Relaxed crystal structures

LiGaAl2 (P4/mmm), relaxed in r2SCAN:
{"group": "P4/mmm", "cell": {"a": 3.975, "c": 3.982}, "sites": [["Li", "1a", 0, 0, 0], ["Ga", "1c", 0.5, 0.5, 0], ["Al", "2e", 0, 0.5, 0.5]]}

NbGaAl2 (I4/mmm), relaxed in r2SCAN:
{"group": "I4/mmm", "cell": {"a": 3.818, "c": 8.651}, "sites": [["Nb", "2a", 0, 0, 0], ["Ga", "2b", 0, 0, 0.5], ["Al", "4d", 0, 0.5, 0.25]]}

ScNi2Ga (Fm-3m), relaxed in PBEsol:
{"group": "Fm-3m", "cell": {"a": 5.958}, "sites": [["Ni", "8c", 0.25, 0.25, 0.25], ["Ga", "4a", 0, 0, 0], ["Sc", "4b", 0.5, 0.5, 0.5]]}

VGaAl2 (I4/mmm), relaxed in r2SCAN:
{"group": "I4/mmm", "cell": {"a": 3.726, "c": 8.302}, "sites": [["V", "2a", 0, 0, 0], ["Ga", "2b", 0, 0, 0.5], ["Al", "4d", 0, 0.5, 0.25]]}
